Relaxed point defects in GaAl3P4 (Pmn21)

Each is one defect in a periodic cell, named by the atoms that it adds and removes. Nearby atoms may have rearranged, and its site needn't be the most stable one. Unless it was free, the lattice is the bulk crystal's, which may come from another functional.

One P vacancy (Al24Ga8P31, charge -3), loosely relaxed in r2SCAN:
63
Lattice="7.7246 6.685 -6.3515 7.7246 -6.685 -6.3515 -7.7246 6.685 -6.3515" pbc="T T T"
P 7.74 5.565 -16.677
Al 5.834 4.371 -15.903
Al 9.694 4.484 -15.879
P 2.002 4.424 -13.577
P 3.865 1.115 -13.491
P 7.717 1.143 -13.466
P 11.578 1.113 -13.52
P 5.809 4.47 -13.515
P 9.694 4.473 -13.488
P 3.856 7.794 -13.501
P 1.935 11.155 -13.508
Al 5.799 2.246 -12.691
Al 9.648 2.227 -12.698
Al 1.933 2.253 -12.692
Al 3.859 5.563 -12.688
Ga 7.745 5.58 -12.706
Al 1.914 8.916 -12.702
Ga 0.156 5.474 -12.301
P 11.603 -1.199 -10.381
P 7.741 -1.118 -10.283
P 3.878 -1.035 -10.295
P -1.987 2.176 -10.332
P 5.776 2.245 -10.313
P 9.657 2.205 -10.313
P 1.828 2.429 -10.335
P 7.745 5.549 -10.318
P 3.695 5.552 -10.329
P -1.783 8.787 -10.305
P 1.967 8.965 -10.326
Al 1.02 4.942 -9.762
Al -0.004 1.146 -9.584
Al 5.7 4.493 -9.562
Ga 3.874 7.775 -9.576
Al 9.685 -2.274 -9.546
Al 5.8 -2.206 -9.477
Ga 11.58 1.034 -9.535
Al 7.712 1.114 -9.473
Ga 3.767 1.241 -9.534
Al -1.575 4.39 -9.502
Al 9.75 4.453 -9.539
Al 0.232 7.503 -9.508
Ga -3.791 7.766 -9.542
P 1.827 4.511 -7.298
P 7.723 -5.564 -7.164
P -0.006 1.12 -7.178
P 5.77 4.45 -7.167
P 5.85 -2.212 -7.115
P 3.853 1.15 -7.138
P 7.743 1.061 -7.111
P -1.958 4.455 -7.112
Al 5.774 -4.442 -6.357
Al -1.933 2.238 -6.353
Al 1.906 2.311 -6.417
Al 3.778 5.544 -6.43
Ga 7.707 5.575 -6.364
Al 3.924 -1.102 -6.337
Al 5.836 2.208 -6.343
Al -3.861 5.578 -6.324
Ga -0.02 5.586 -6.299
P -1.9 2.242 -3.971
P 1.968 2.193 -4.021
P 4.035 -1.166 -3.95
Al 0.03 1.107 -3.193

One P vacancy (Al24Ga8P31, charge +1), relaxed in r2SCAN:
63
Lattice="7.7246 6.685 -6.3515 7.7246 -6.685 -6.3515 -7.7246 6.685 -6.3515" pbc="T T T"
P 7.726 5.557 -16.675
Al 5.819 4.418 -15.873
Al 9.632 4.418 -15.874
Ga 3.895 7.827 -15.874
P 3.847 1.129 -13.493
P 7.726 1.091 -13.484
P 11.603 1.128 -13.493
P 1.973 4.446 -13.502
P 5.795 4.453 -13.497
P 9.655 4.453 -13.498
P 3.88 7.817 -13.501
P 1.936 11.136 -13.499
Al 1.91 2.215 -12.689
Al 5.787 2.226 -12.71
Al 9.664 2.227 -12.709
Al 3.888 5.601 -12.693
Ga 7.725 5.567 -12.692
Al 1.962 8.918 -12.686
Ga 0.001 12.247 -12.697
P 3.822 -1.109 -10.326
P 7.724 -1.109 -10.272
P 11.63 -1.11 -10.325
P 5.778 2.224 -10.334
P 9.673 2.225 -10.332
P -1.883 2.292 -10.32
P 1.884 2.292 -10.319
P 3.803 5.582 -10.317
P 7.724 5.565 -10.314
P -1.897 8.836 -10.315
P 1.897 8.836 -10.314
Al 5.766 -2.222 -9.55
Al 9.684 -2.221 -9.551
Al 0.001 1.101 -9.522
Ga 3.832 1.143 -9.522
Al 7.726 1.137 -9.544
Al 5.764 4.445 -9.522
Al 9.686 4.447 -9.522
Al -1.813 4.54 -9.5
Al 1.814 4.541 -9.502
Al 0 7.617 -9.506
Ga 3.875 7.807 -9.519
P 7.726 -5.581 -7.155
P 0.002 1.104 -7.15
P 5.754 -2.239 -7.149
P 3.846 1.131 -7.15
P 7.726 1.167 -7.144
P -1.907 4.485 -7.129
P 1.909 4.485 -7.131
P 5.79 4.452 -7.147
Ga 7.726 -1.104 -6.763
Al -1.911 2.238 -6.361
Al 1.914 2.239 -6.36
Al -3.869 5.587 -6.355
Al 3.871 5.587 -6.354
Al 5.816 -4.471 -6.339
Al 3.838 -1.084 -6.342
Al 5.764 2.233 -6.334
Ga 0.001 5.584 -6.282
P 3.924 -1.104 -3.966
P -1.929 2.234 -3.985
P 1.932 2.234 -3.984
Al 0.001 1.116 -3.181
Ga 3.851 1.121 -3.167

One P vacancy (Al24Ga8P31, charge -1), relaxed in r2SCAN:
63
Lattice="7.7246 6.685 -6.3515 7.7246 -6.685 -6.3515 -7.7246 6.685 -6.3515" pbc="T T T"
P 7.769 5.549 -16.661
Al 9.674 4.381 -15.892
Al 5.804 4.464 -15.886
Ga 3.955 7.791 -15.907
P 1.932 4.594 -13.571
P 7.711 1.118 -13.489
P 11.6 1.12 -13.489
P 5.809 4.459 -13.506
P 9.664 4.455 -13.5
P 3.898 7.844 -13.522
P 1.936 11.154 -13.502
P 3.764 1.205 -13.376
Al 5.758 2.231 -12.652
Al 9.654 2.229 -12.704
Al 3.892 5.622 -12.738
Ga 7.737 5.579 -12.683
Al 1.934 8.919 -12.728
Ga 0.024 12.299 -12.683
Al 1.906 2.541 -12.401
P 7.718 -1.123 -10.391
P 11.604 -1.118 -10.396
P 3.857 5.548 -10.371
P -0.011 5.574 -10.364
P 3.853 -1.177 -10.314
P -1.718 2.186 -10.297
P 5.561 2.169 -10.283
P 9.652 2.209 -10.324
P 7.718 5.562 -10.294
P -1.937 8.909 -10.302
P 1.93 8.856 -10.347
Al 1.908 4.208 -9.97
Al 9.659 -2.182 -9.562
Al 7.617 1.108 -9.565
Al 5.765 4.411 -9.552
Al 5.799 -2.247 -9.539
Al 0.43 1.069 -9.484
Al -1.911 4.43 -9.547
Al 9.658 4.442 -9.524
Al -0.003 7.782 -9.518
Ga 3.863 7.767 -9.523
Ga 3.316 1.017 -9.437
Ga -3.889 7.824 -9.434
P 1.937 4.366 -7.373
P 5.786 -2.23 -7.157
P 7.703 1.161 -7.179
P -1.951 4.486 -7.166
P 5.818 4.486 -7.164
P 7.815 -5.492 -7.057
P 0.034 1.12 -7.126
P 3.864 1.108 -7.078
Ga 7.696 -1.054 -6.381
Al -1.9 2.257 -6.356
Ga 0.042 5.529 -6.441
Al 3.829 5.536 -6.448
Al 5.834 -4.455 -6.322
Al 3.865 -1.109 -6.32
Al 1.95 2.235 -6.312
Al 5.784 2.257 -6.342
Al -3.88 5.616 -6.326
P -1.912 2.2 -3.966
P 3.865 -1.111 -3.934
P 1.93 2.252 -3.944
Al 0.027 1.122 -3.109

One P vacancy (Al24Ga8P31, charge -2, atomic moments summing to 0.4 μB), loosely relaxed in r2SCAN:
63
Lattice="7.7246 6.685 -6.3515 7.7246 -6.685 -6.3515 -7.7246 6.685 -6.3515" pbc="T T T"
P 7.734 5.561 -16.68
Al 5.825 4.385 -15.899
Al 9.667 4.448 -15.875
Ga 3.879 7.78 -15.885
P 2.036 4.408 -13.608
P 3.865 1.105 -13.493
P 11.593 1.12 -13.512
P 5.821 4.463 -13.511
P 9.7 4.465 -13.487
P 3.866 7.803 -13.501
P 1.932 11.142 -13.499
P 7.721 1.13 -13.449
Al 1.936 2.244 -12.711
Al 5.792 2.238 -12.692
Al 9.66 2.227 -12.695
Al 3.871 5.565 -12.712
Ga 7.752 5.575 -12.703
Al 1.913 8.902 -12.697
Ga 0.213 5.449 -12.361
P 11.623 -1.151 -10.382
P 3.851 -1.059 -10.295
P 7.741 -1.12 -10.281
P 5.777 2.23 -10.313
P 9.654 2.214 -10.311
P -1.939 2.257 -10.323
P 1.822 2.403 -10.347
P 3.681 5.565 -10.342
P 7.716 5.554 -10.317
P -1.829 8.793 -10.306
P 1.912 8.899 -10.314
Al 1.202 4.874 -9.82
Al 9.699 -2.253 -9.57
Al -0.008 1.132 -9.573
Ga 3.858 7.784 -9.561
Al 5.797 -2.202 -9.474
Al 7.719 1.104 -9.468
Ga 3.77 1.225 -9.528
Al -1.639 4.504 -9.466
Al 5.686 4.471 -9.549
Al 9.719 4.454 -9.528
Al 0.108 7.514 -9.466
Ga -3.835 7.783 -9.539
P 1.847 4.512 -7.304
P 7.724 -5.565 -7.166
P -0.002 1.114 -7.176
P 5.776 4.437 -7.163
P 5.875 -2.201 -7.106
P 7.75 1.037 -7.1
P 3.852 1.144 -7.141
P -1.936 4.462 -7.097
Al 5.792 -4.43 -6.354
Al -1.925 2.234 -6.352
Al 1.908 2.304 -6.423
Al 3.8 5.552 -6.426
Ga 7.708 5.574 -6.365
Al 3.929 -1.104 -6.344
Al 5.835 2.192 -6.347
Al -3.863 5.571 -6.327
Ga 0.005 5.579 -6.287
P 4 -1.142 -3.952
P -1.925 2.247 -3.969
P 1.948 2.212 -4.03
Al 0.011 1.116 -3.195

One Ga vacancy (Al24Ga7P32, charge -3), loosely relaxed in r2SCAN:
63
Lattice="7.7246 6.685 -6.3515 7.7246 -6.685 -6.3515 -7.7246 6.685 -6.3515" pbc="T T T"
P 7.726 5.566 -16.675
Al 5.789 4.442 -15.885
Al 9.664 4.442 -15.886
Ga 3.879 7.805 -15.867
P 3.872 1.11 -13.501
P 7.727 1.111 -13.501
P 11.582 1.11 -13.5
P 1.861 4.505 -13.474
P 5.799 4.466 -13.504
P 9.654 4.466 -13.504
P 3.853 7.801 -13.488
P 1.942 11.151 -13.506
Al 1.952 2.319 -12.751
Al 5.802 2.23 -12.71
Al 9.651 2.23 -12.709
Al 3.795 5.524 -12.746
Ga 7.727 5.576 -12.707
Al 1.845 8.885 -12.748
P 0.002 5.563 -10.44
P 3.868 -1.117 -10.326
P 7.727 -1.121 -10.3
P 11.585 -1.116 -10.327
P -1.931 2.243 -10.342
P 1.935 2.243 -10.342
P 5.799 2.221 -10.33
P 9.654 2.221 -10.329
P 3.853 5.558 -10.338
P 7.726 5.567 -10.32
P -1.913 8.907 -10.339
P 1.917 8.907 -10.339
Al 0.002 1.127 -9.557
Ga 3.849 1.12 -9.516
Al -1.846 4.505 -9.546
Al 1.85 4.505 -9.546
Al 5.776 4.453 -9.532
Al 9.677 4.453 -9.532
Al 0.002 7.694 -9.548
Ga 3.852 7.788 -9.537
Al 5.787 -2.234 -9.436
Al 9.667 -2.233 -9.435
Al 7.727 1.115 -9.432
P 0.001 1.124 -7.163
P 5.786 4.466 -7.154
P 7.726 -5.551 -7.147
P 5.868 -2.178 -7.123
P 7.727 1.017 -7.117
P 3.875 1.116 -7.137
P -1.926 4.459 -7.149
P 1.929 4.457 -7.149
Al 5.777 -4.365 -6.399
Al 3.934 -1.161 -6.395
Al -1.942 2.234 -6.356
Al 1.945 2.232 -6.356
Al 5.884 2.201 -6.397
Al -3.852 5.573 -6.351
Al 3.855 5.573 -6.352
Ga 7.727 5.589 -6.364
Ga 0.002 5.572 -6.305
P 3.875 -1.127 -3.986
P -1.931 2.228 -3.979
P 1.934 2.228 -3.979
Al 0.002 1.117 -3.17
Ga 3.876 1.104 -3.187

One Ga vacancy (Al24Ga7P32, charge -2, atomic moments summing to 0.5 μB), relaxed in r2SCAN:
63
Lattice="7.7246 6.685 -6.3515 7.7246 -6.685 -6.3515 -7.7246 6.685 -6.3515" pbc="T T T"
P 7.726 5.559 -16.673
Al 5.783 4.44 -15.885
Al 9.67 4.441 -15.884
Ga 3.874 7.807 -15.87
P 3.875 1.116 -13.5
P 7.726 1.137 -13.509
P 11.576 1.113 -13.499
P 1.922 4.431 -13.528
P 5.773 4.478 -13.501
P 9.679 4.479 -13.501
P 3.839 7.819 -13.492
P 1.949 11.154 -13.497
Al 5.798 2.242 -12.702
Al 9.654 2.242 -12.703
Al 1.935 2.254 -12.714
Al 3.79 5.582 -12.705
Ga 7.726 5.584 -12.699
Al 1.836 8.896 -12.744
P 0.003 5.564 -10.451
P 3.871 -1.113 -10.328
P 7.724 -1.094 -10.31
P 11.582 -1.112 -10.328
P -1.928 2.246 -10.329
P 1.932 2.246 -10.327
P 5.794 2.228 -10.327
P 9.66 2.229 -10.328
P 3.839 5.559 -10.322
P 7.727 5.559 -10.317
P -1.91 8.907 -10.34
P 1.914 8.908 -10.34
Al 0.001 1.118 -9.55
Al 0.003 7.693 -9.554
Al 5.801 -2.238 -9.503
Al 9.649 -2.236 -9.51
Ga 3.855 1.121 -9.517
Al -1.83 4.507 -9.537
Al 1.834 4.507 -9.535
Al 5.774 4.455 -9.523
Al 9.679 4.456 -9.524
Ga -3.841 7.794 -9.536
Ga 3.845 7.794 -9.534
Al 7.727 1.142 -9.429
P 5.815 -2.251 -7.173
P 0.002 1.122 -7.164
P 7.724 -5.57 -7.146
P 7.729 1.023 -7.124
P 3.89 1.132 -7.14
P -1.918 4.455 -7.144
P 1.922 4.452 -7.143
P 5.78 4.467 -7.145
Al 5.788 -4.427 -6.367
Al 3.942 -1.108 -6.357
Al -1.94 2.228 -6.357
Al 1.945 2.226 -6.357
Al 5.894 2.208 -6.392
Al -3.845 5.576 -6.354
Al 3.849 5.573 -6.354
Ga 7.726 5.571 -6.36
Ga 0.002 5.594 -6.327
P 3.889 -1.126 -3.972
P -1.93 2.217 -3.982
P 1.933 2.217 -3.981
Al 0.001 1.106 -3.174

One Al vacancy (Al23Ga8P32, charge -3), loosely relaxed in r2SCAN:
63
Lattice="7.7246 6.685 -6.3515 7.7246 -6.685 -6.3515 -7.7246 6.685 -6.3515" pbc="T T T"
P 7.722 5.579 -16.682
Al 5.806 4.458 -15.877
Al 9.659 4.469 -15.908
Ga 3.884 7.793 -15.877
P 7.732 1.118 -13.503
P 11.588 1.119 -13.494
P 3.769 1.18 -13.452
P 1.927 4.331 -13.464
P 5.783 4.448 -13.5
P 9.655 4.462 -13.515
P 3.867 7.802 -13.495
P 1.934 11.161 -13.502
Al 5.729 2.175 -12.742
Al 9.657 2.232 -12.713
Ga 0.088 5.539 -12.743
Al 3.777 5.531 -12.749
Ga 7.707 5.572 -12.696
Al 1.93 8.933 -12.723
P 1.935 2.222 -10.447
P 3.868 -1.103 -10.337
P 7.731 -1.126 -10.318
P 11.583 -1.126 -10.327
P -1.914 2.213 -10.341
P 5.785 2.213 -10.339
P 9.656 2.222 -10.331
P 0.013 5.559 -10.33
P 3.847 5.561 -10.34
P 7.722 5.571 -10.316
P -1.929 8.908 -10.326
P 1.932 8.909 -10.335
Al 5.781 -2.225 -9.524
Al 7.709 1.11 -9.53
Al 0.086 1.155 -9.546
Ga 3.778 1.161 -9.53
Al -1.923 4.444 -9.549
Al 1.93 4.356 -9.547
Al 5.779 4.443 -9.548
Al 9.658 4.457 -9.522
Al 0 7.781 -9.534
Ga 3.867 7.781 -9.527
Al 9.659 -2.238 -9.435
Ga -3.853 7.79 -9.418
P 7.72 1.127 -7.153
P 5.78 4.448 -7.165
P -1.932 4.451 -7.162
P 1.932 4.451 -7.151
P 7.825 -5.509 -7.111
P 5.801 -2.232 -7.149
P 0.002 1.112 -7.148
P 3.865 1.111 -7.131
Al 5.87 -4.504 -6.399
Al 3.876 -1.116 -6.351
Al -1.923 2.229 -6.352
Ga 0.004 5.567 -6.351
Al 3.858 5.568 -6.357
Al -3.848 5.667 -6.392
Ga 7.704 5.666 -6.393
Al 1.932 2.224 -6.325
Al 5.791 2.232 -6.349
P 3.864 -1.119 -3.976
P -1.924 2.223 -3.976
P 1.934 2.22 -3.967
Al 0.002 1.112 -3.081

One Al vacancy (Al23Ga8P32, charge -2, atomic moments summing to 0.5 μB), loosely relaxed in r2SCAN:
63
Lattice="7.7246 6.685 -6.3515 7.7246 -6.685 -6.3515 -7.7246 6.685 -6.3515" pbc="T T T"
P 7.727 5.576 -16.663
Al 5.796 4.457 -15.873
Al 9.665 4.458 -15.9
Ga 3.878 7.79 -15.872
P 3.76 1.132 -13.485
P 7.708 1.118 -13.495
P 11.62 1.13 -13.492
P 1.894 4.318 -13.467
P 5.769 4.454 -13.499
P 9.654 4.463 -13.512
P 3.863 7.788 -13.492
P 1.949 11.134 -13.505
Al 5.705 2.207 -12.717
Al 9.659 2.237 -12.708
Al 3.763 5.518 -12.737
Ga 0.08 5.561 -12.735
Ga 7.707 5.568 -12.702
Al 1.931 8.912 -12.712
Ga 0.031 12.294 -12.702
P 1.942 2.228 -10.452
P 3.866 -1.107 -10.332
P 7.726 -1.124 -10.319
P 11.582 -1.123 -10.323
P -1.909 2.216 -10.319
P 5.781 2.22 -10.33
P 9.657 2.218 -10.331
P 0.009 5.565 -10.328
P 3.846 5.562 -10.336
P 7.726 5.559 -10.321
P -1.929 8.91 -10.322
P 1.932 8.904 -10.327
Al 5.782 -2.221 -9.525
Al 7.708 1.109 -9.532
Al 0.093 1.155 -9.537
Ga 3.78 1.155 -9.529
Al 1.926 4.367 -9.548
Al 9.664 4.448 -9.528
Al -1.921 4.452 -9.543
Al 5.777 4.451 -9.545
Ga -3.863 7.784 -9.463
Al -0.002 7.78 -9.526
Ga 3.868 7.779 -9.527
Al 9.65 -2.226 -9.44
P 7.773 -5.564 -7.178
P 5.801 -2.203 -7.151
P 7.718 1.132 -7.155
P -1.924 4.446 -7.157
P 1.94 4.465 -7.156
P 5.8 4.475 -7.157
P 0.009 1.11 -7.143
P 3.868 1.127 -7.136
Al 5.87 -4.432 -6.351
Al 3.868 -1.101 -6.354
Al -1.922 2.219 -6.354
Al -3.847 5.623 -6.376
Al 1.936 2.238 -6.343
Al 5.798 2.242 -6.347
Ga 0.007 5.567 -6.347
Al 3.865 5.579 -6.349
P 3.864 -1.123 -3.981
P -1.926 2.225 -3.973
P 1.949 2.239 -3.984
Al 0.025 1.113 -3.176

One interstitial P atom (Al24Ga8P33, charge +1), loosely relaxed in r2SCAN:
65
Lattice="7.7246 6.685 -6.3515 7.7246 -6.685 -6.3515 -7.7246 6.685 -6.3515" pbc="T T T"
P 7.71 5.551 -16.693
Al 5.764 4.489 -15.959
Al 9.585 4.37 -15.855
P 7.838 1.019 -13.597
P 5.811 4.573 -13.604
P 11.599 1.119 -13.504
P 1.919 4.447 -13.505
P 9.637 4.446 -13.48
P 3.847 7.772 -13.477
P 1.922 11.148 -13.509
P 3.926 1.134 -13.244
Al 6.1 2.375 -12.966
Al 9.677 2.216 -12.693
Al 1.844 2.251 -12.658
Al 3.846 5.533 -12.683
Ga 7.737 5.609 -12.691
Al 1.929 8.913 -12.717
P 4.321 2.327 -11.154
P 6.421 2.541 -10.627
P 11.556 -1.091 -10.353
P -1.925 8.92 -10.353
P 1.92 8.867 -10.353
P 3.791 -1.248 -10.301
P 7.688 -1.162 -10.324
P -2.028 2.222 -10.321
P 1.61 2.228 -10.292
P 9.661 2.233 -10.321
P -0.02 5.532 -10.337
P 3.855 5.532 -10.313
P 7.791 5.691 -10.327
Al 0.009 7.749 -9.605
Al 5.763 -2.255 -9.485
Al 9.66 -2.209 -9.528
Ga 3.435 0.902 -9.518
Al 7.812 1.022 -9.504
Al -0.203 1.055 -9.473
Ga 11.551 1.111 -9.497
Al -1.943 4.437 -9.518
Al 1.897 4.436 -9.506
Al 9.647 4.468 -9.525
Al 5.887 4.601 -9.549
Ga -3.842 7.836 -9.541
Ga 3.853 7.775 -9.517
P 7.707 -5.579 -7.155
P 3.839 1.107 -7.196
P 7.72 1.1 -7.15
P 5.793 4.455 -7.182
P 5.779 -2.233 -7.123
P -0.013 1.135 -7.123
P -1.941 4.43 -7.146
P 1.932 4.45 -7.14
Al 5.783 2.224 -6.409
Al 3.857 5.584 -6.372
Ga 7.719 5.569 -6.356
Al 5.788 -4.465 -6.339
Al 3.849 -1.11 -6.339
Ga 7.715 -1.131 -6.347
Al -1.954 2.211 -6.331
Al 1.933 2.235 -6.347
Al -3.862 5.502 -6.307
Ga -0.016 5.519 -6.342
P -1.952 2.227 -3.964
P 1.955 2.266 -3.955
P 3.863 -1.098 -3.935
Al 0.01 1.189 -3.167

One interstitial P atom (Al24Ga8P33, charge +3), loosely relaxed in r2SCAN:
65
Lattice="7.7246 6.685 -6.3515 7.7246 -6.685 -6.3515 -7.7246 6.685 -6.3515" pbc="T T T"
P 7.742 5.564 -16.681
Al 9.652 4.433 -15.871
Al 5.783 4.462 -15.896
P 3.864 1.099 -13.506
P 7.761 1.09 -13.518
P 11.589 1.12 -13.474
P 1.914 4.47 -13.503
P 5.812 4.471 -13.502
P 9.663 4.452 -13.511
P 3.864 7.848 -13.521
P 1.924 11.15 -13.509
Al 1.89 2.2 -12.818
Al 5.838 2.2 -12.819
Al 3.862 5.628 -12.816
Al 9.648 2.239 -12.708
Ga 7.753 5.571 -12.714
Al 1.93 8.933 -12.729
Ga 0.012 12.254 -12.702
P 3.866 3.355 -11.17
P 3.863 -1.185 -10.355
P 2 2.26 -10.376
P 5.728 2.262 -10.376
P 3.863 5.46 -10.364
P 1.912 8.891 -10.355
P 7.709 -1.123 -10.331
P 11.588 -1.1 -10.329
P -1.929 2.244 -10.34
P 9.656 2.244 -10.339
P -0.041 5.585 -10.348
P 7.769 5.585 -10.349
P -1.93 8.92 -10.323
Al 5.799 -2.252 -9.52
Al 9.667 -2.223 -9.545
Al 7.843 1.048 -9.475
Al -0.112 1.05 -9.477
Ga 11.589 1.119 -9.537
Al -1.95 4.466 -9.524
Al 9.676 4.466 -9.523
Al -0.015 7.794 -9.53
Ga 3.864 0.941 -9.428
Al 1.808 4.51 -9.449
Al 5.92 4.512 -9.448
Ga 3.864 8.022 -9.437
P 7.691 -5.594 -7.166
P 5.789 -2.232 -7.161
P -1.923 4.465 -7.158
P 0.006 1.118 -7.144
P 3.864 1.111 -7.107
P 7.721 1.118 -7.142
P 1.931 4.453 -7.119
P 5.795 4.453 -7.119
Al 5.805 -4.445 -6.357
Ga 7.699 -1.114 -6.362
Al -1.926 2.249 -6.378
Al -3.861 5.555 -6.378
Ga -0.01 5.569 -6.351
Al 3.864 -1.134 -6.345
Al 1.928 2.227 -6.341
Al 5.799 2.227 -6.341
Al 3.863 5.572 -6.349
P 3.863 -1.107 -3.977
P -1.909 2.205 -4.004
P 1.933 2.234 -3.972
Al 0.018 1.109 -3.179
Ga 3.864 1.115 -3.194

One interstitial P atom (Al24Ga8P33, charge -1), loosely relaxed in r2SCAN:
65
Lattice="7.7246 6.685 -6.3515 7.7246 -6.685 -6.3515 -7.7246 6.685 -6.3515" pbc="T T T"
P 7.679 5.563 -16.7
Al 5.761 4.431 -15.917
Al 9.582 4.434 -15.88
Ga 3.92 7.791 -15.863
P 7.684 1.072 -13.561
P 5.77 4.468 -13.554
P 3.854 1.081 -13.549
P 11.547 1.13 -13.506
P 1.935 4.429 -13.498
P 9.6 4.43 -13.499
P 3.845 7.784 -13.491
P 1.893 11.123 -13.529
Al 1.941 2.197 -12.692
Al 5.773 2.247 -12.713
Al 9.583 2.198 -12.688
Ga -0.008 5.521 -12.691
Al 3.858 5.552 -12.674
Ga 7.681 5.567 -12.675
Al 1.908 8.906 -12.717
P 4.623 2.634 -10.614
P 6.879 2.613 -10.614
P 11.578 -1.109 -10.354
P -1.961 8.878 -10.367
P 3.805 -1.178 -10.343
P 7.723 -1.179 -10.339
P -1.95 2.229 -10.345
P 1.737 2.22 -10.329
P 9.764 2.207 -10.32
P -0.015 5.535 -10.328
P 3.843 5.686 -10.303
P 7.715 5.697 -10.308
P 1.858 8.93 -10.349
Al 1.952 4.447 -9.55
Al 9.592 4.446 -9.556
Al 5.783 4.495 -9.565
Al -0.028 7.757 -9.567
Al 5.764 -2.218 -9.528
Al 9.681 -2.244 -9.528
Ga 3.598 0.982 -9.466
Al 7.923 0.982 -9.465
Al -0.111 1.088 -9.511
Al -1.956 4.441 -9.533
Ga 3.808 7.876 -9.531
P 7.706 -5.566 -7.16
P 5.768 -2.242 -7.159
P -1.961 4.436 -7.159
P 1.92 4.439 -7.172
P 5.765 4.423 -7.195
P -0.038 1.108 -7.146
P 3.809 1.066 -7.132
P 7.714 1.063 -7.13
Al 5.768 -4.473 -6.366
Al 3.818 -1.163 -6.35
Al 1.895 2.223 -6.361
Al 5.764 2.198 -6.397
Al -3.899 5.557 -6.382
Ga -0.019 5.554 -6.378
Al 3.845 5.572 -6.389
Ga 7.688 5.561 -6.383
Al -1.959 2.222 -6.344
P 3.831 -1.153 -3.985
P 1.944 2.249 -3.993
P -1.962 2.269 -3.975
Ga 3.83 1.068 -3.203
Al -0.007 1.204 -3.181

One interstitial P atom (Al24Ga8P33, charge -3), loosely relaxed in r2SCAN:
65
Lattice="7.7246 6.685 -6.3515 7.7246 -6.685 -6.3515 -7.7246 6.685 -6.3515" pbc="T T T"
P 7.725 5.653 -16.673
P 5.431 8.668 -16.508
Al 5.755 4.576 -15.884
Al 9.695 4.577 -15.883
P 3.819 1.161 -13.464
P 7.723 1.163 -13.465
P 11.627 1.162 -13.465
P 1.92 4.449 -13.498
P 5.777 4.492 -13.499
P 9.672 4.491 -13.498
P 1.954 11.163 -13.497
P 3.788 7.777 -13.428
Al 5.774 2.246 -12.698
Al 9.672 2.244 -12.697
Al 3.822 5.559 -12.661
Ga 7.725 5.608 -12.719
Al 1.902 8.946 -12.665
Ga -0.001 5.591 -12.588
Al 1.826 2.27 -12.475
P -0.004 3.242 -10.973
P 3.977 -1.181 -10.349
P 11.472 -1.185 -10.349
P 7.723 -1.149 -10.324
P 5.873 2.235 -10.326
P 9.575 2.236 -10.325
P 3.778 5.523 -10.292
P 7.724 5.52 -10.331
P -1.974 9.045 -10.296
P 1.973 9.047 -10.295
P 2.289 1.987 -10.158
P 0.001 5.95 -10.237
Al -1.751 4.319 -9.675
Al 1.751 4.319 -9.674
Al -0.002 1.277 -9.647
Al 5.826 -2.326 -9.516
Al 9.621 -2.325 -9.516
Al 7.724 1.101 -9.518
Al 5.753 4.448 -9.525
Al 9.696 4.449 -9.525
Ga -3.83 7.772 -9.491
Ga 3.829 7.772 -9.492
Al 0 8.083 -9.472
Ga 4.142 0.966 -9.433
Ga 11.303 0.962 -9.433
P 7.724 -5.589 -7.171
P -0.003 1.138 -7.213
P 7.725 1.144 -7.15
P -1.905 4.441 -7.235
P 1.905 4.439 -7.234
P 5.802 -2.24 -7.146
P 3.934 1.095 -7.076
P 5.768 4.478 -7.145
Al -1.941 2.223 -6.399
Al 1.936 2.22 -6.399
Al -3.804 5.597 -6.39
Ga 0 5.558 -6.381
Al 3.802 5.598 -6.389
Al 3.902 -1.124 -6.31
Al 5.823 2.261 -6.314
Ga 7.723 5.589 -6.349
Al 5.896 -4.419 -6.122
P -1.921 2.144 -4.001
P 1.921 2.145 -4.001
P 3.946 -1.162 -3.941
Al 0 1.041 -3.179

One interstitial P atom (Al24Ga8P33, charge +2, atomic moments summing to 0.5 μB), loosely relaxed in r2SCAN:
65
Lattice="7.7246 6.685 -6.3515 7.7246 -6.685 -6.3515 -7.7246 6.685 -6.3515" pbc="T T T"
P 7.743 5.558 -16.69
Al 9.647 4.431 -15.877
Al 5.789 4.46 -15.903
P 3.864 1.1 -13.513
P 7.74 1.105 -13.516
P 11.588 1.126 -13.495
P 1.914 4.475 -13.522
P 5.812 4.475 -13.522
P 9.66 4.453 -13.514
P 3.864 7.829 -13.516
P 1.928 11.145 -13.516
Al 1.918 2.225 -12.787
Al 5.809 2.225 -12.786
Al 3.863 5.598 -12.788
Al 9.647 2.234 -12.715
Ga 7.743 5.572 -12.718
Al 1.93 8.926 -12.729
Ga 0.019 12.263 -12.707
P 3.864 3.37 -10.991
P 3.864 -1.189 -10.354
P 1.901 8.9 -10.355
P 7.709 -1.128 -10.338
P 11.588 -1.102 -10.336
P -1.936 2.237 -10.344
P 1.946 2.232 -10.349
P 5.782 2.232 -10.348
P 9.664 2.236 -10.343
P -0.036 5.579 -10.346
P 3.864 5.561 -10.339
P 7.763 5.579 -10.346
P -1.936 8.914 -10.33
Al 9.663 -2.225 -9.551
Al 5.805 -2.255 -9.525
Al -0.097 1.057 -9.499
Al 7.825 1.056 -9.499
Ga 11.589 1.117 -9.532
Al -1.948 4.457 -9.531
Al 1.829 4.509 -9.454
Al 5.899 4.509 -9.454
Al 9.676 4.457 -9.531
Al -0.018 7.795 -9.531
Ga 3.863 7.974 -9.482
Ga 3.864 0.948 -9.436
P 7.711 -5.579 -7.165
P 5.791 -2.231 -7.163
P 0.004 1.117 -7.154
P 7.723 1.117 -7.152
P -1.926 4.46 -7.164
P 3.864 1.107 -7.108
P 1.929 4.46 -7.122
P 5.798 4.46 -7.121
Al 5.804 -4.45 -6.364
Ga 7.708 -1.113 -6.366
Al -1.927 2.241 -6.378
Al -3.861 5.559 -6.381
Ga -0.016 5.578 -6.356
Al 3.863 5.584 -6.354
Al 3.863 -1.137 -6.349
Al 1.925 2.228 -6.347
Al 5.803 2.228 -6.347
P 3.864 -1.118 -3.983
P -1.898 2.214 -4.004
P 1.938 2.229 -3.979
Al 0.021 1.109 -3.18
Ga 3.864 1.104 -3.19
